Relaxed structures: Cmcm ZrSi2(010) on Aea2 Si2CN4(100)

8 cells of ZrSi2(010) on 3 of Si2CN4(100), with [10-1] along [01-3]; the film is strained by −1.5% and −4.9% in the plane and +2.9% along its normal. The learned potential PET-MAD placed the film on the substrate, for up to three pairs of terminations. DFT then relaxed up to 6 Å on each side of the interface, with the rest of the substrate held and the rest of the film rigid, and the same atoms of each slab alone.

The strained slab of Cmcm ZrSi2(010) alone (64 Si and 32 Zr atoms), relaxed in r2SCAN+rVV10:
96
Lattice="7.2527 6.9684 0 -7.2527 6.9684 0 0 0 25.92" pbc="T T F"
Si 0.254 0.993 6.516
Si -3.373 4.477 6.516
Si 0.254 4.477 6.516
Si 3.88 4.477 6.516
Si -3.373 7.961 6.516
Si 0.254 7.961 6.516
Si 3.88 7.961 6.516
Si 0.254 11.446 6.516
Si -1.56 2.735 6.584
Si 2.067 2.735 6.584
Si -5.186 6.219 6.584
Si -1.56 6.219 6.584
Si 2.067 6.219 6.584
Si 5.693 6.219 6.584
Si -1.56 9.703 6.584
Si 2.067 9.703 6.584
Zr 0.253 2.735 8.826
Zr -3.373 6.219 8.826
Zr 0.253 6.219 8.826
Zr 3.88 6.219 8.826
Zr -3.373 9.703 8.826
Zr 0.253 9.703 8.826
Zr 3.88 9.703 8.826
Zr 0.253 13.188 8.826
Si -1.56 4.477 9.571
Si 2.067 4.477 9.571
Si -5.186 7.961 9.571
Si -1.56 7.961 9.571
Si 2.067 7.961 9.571
Si 5.693 7.961 9.571
Si -1.56 11.445 9.571
Si 2.067 11.445 9.571
Si -1.559 2.735 11.153
Si 2.067 2.735 11.153
Si -5.186 6.22 11.153
Si -1.56 6.22 11.153
Si 2.067 6.22 11.153
Si 5.693 6.22 11.153
Si -1.559 9.704 11.153
Si 2.067 9.704 11.153
Zr 0.253 0.993 12.015
Zr -3.373 4.477 12.015
Zr 0.253 4.477 12.015
Zr 3.88 4.477 12.015
Zr -3.373 7.962 12.015
Zr 0.253 7.962 12.015
Zr 3.88 7.962 12.015
Zr 0.253 11.446 12.015
Si 0.252 2.734 14.2
Si -1.56 4.475 14.176
Si 2.067 4.475 14.176
Si -3.374 6.218 14.2
Si 0.252 6.218 14.2
Si 3.879 6.218 14.2
Si -5.186 7.959 14.176
Si -1.56 7.959 14.176
Si 2.067 7.959 14.176
Si 5.693 7.959 14.176
Si -3.374 9.702 14.2
Si 0.252 9.702 14.2
Si 3.879 9.702 14.2
Si -1.56 11.443 14.176
Si 2.067 11.443 14.176
Si 0.252 13.186 14.2
Zr -1.561 2.734 16.331
Zr 2.065 2.734 16.331
Zr -5.187 6.218 16.331
Zr -1.561 6.218 16.331
Zr 2.065 6.218 16.331
Zr 5.692 6.218 16.331
Zr -1.561 9.702 16.331
Zr 2.065 9.702 16.331
Si 0.252 0.992 17.287
Si -3.375 4.476 17.287
Si 0.252 4.476 17.287
Si 3.878 4.476 17.287
Si -3.375 7.96 17.287
Si 0.252 7.96 17.287
Si 3.878 7.96 17.287
Si 0.252 11.444 17.287
Si 0.249 2.736 18.994
Si -3.378 6.22 18.994
Si 0.248 6.22 18.994
Si 3.875 6.22 18.994
Si -3.378 9.704 18.994
Si 0.249 9.704 18.994
Si 3.875 9.704 18.994
Si 0.248 13.188 18.994
Zr -1.566 4.481 19.358
Zr 2.06 4.481 19.358
Zr -5.192 7.965 19.358
Zr -1.566 7.965 19.358
Zr 2.06 7.965 19.358
Zr 5.687 7.965 19.358
Zr -1.566 11.449 19.358
Zr 2.06 11.449 19.358
